Relaxed structures from a DFT study of RuO2 (P42/mnm)

They can include metastable forms and reference structures, such as a clean host or a free molecule. Learned potentials proposed many of the starting structures, and made any amorphous part.

A crystal (RuO2), relaxed in rev-vdW-DF2:
{"group": "P4_2/mnm", "cell": {"a": 4.495, "c": 3.117}, "sites": [["O", "4f", 0.1942, 0.1942, 0], ["Ru", "2b", 0, 0, 0.5]]}

A crystal (RuO2), relaxed in r2SCAN+rVV10:
{"group": "P4_2/mnm", "cell": {"a": 4.465, "c": 3.105}, "sites": [["O", "4f", 0.1946, 0.1946, 0], ["Ru", "2b", 0, 0, 0.5]]}

A crystal (RuO2), relaxed in optB88-vdW:
{"group": "P4_2/mnm", "cell": {"a": 4.511, "c": 3.127}, "sites": [["O", "4f", 0.1944, 0.1944, 0], ["Ru", "2b", 0, 0, 0.5]]}

A crystal (RuO2), relaxed in RPBE:
{"group": "P4_2/mnm", "cell": {"a": 4.562, "c": 3.132}, "sites": [["O", "4f", 0.1946, 0.1946, 0], ["Ru", "2b", 0, 0, 0.5]]}
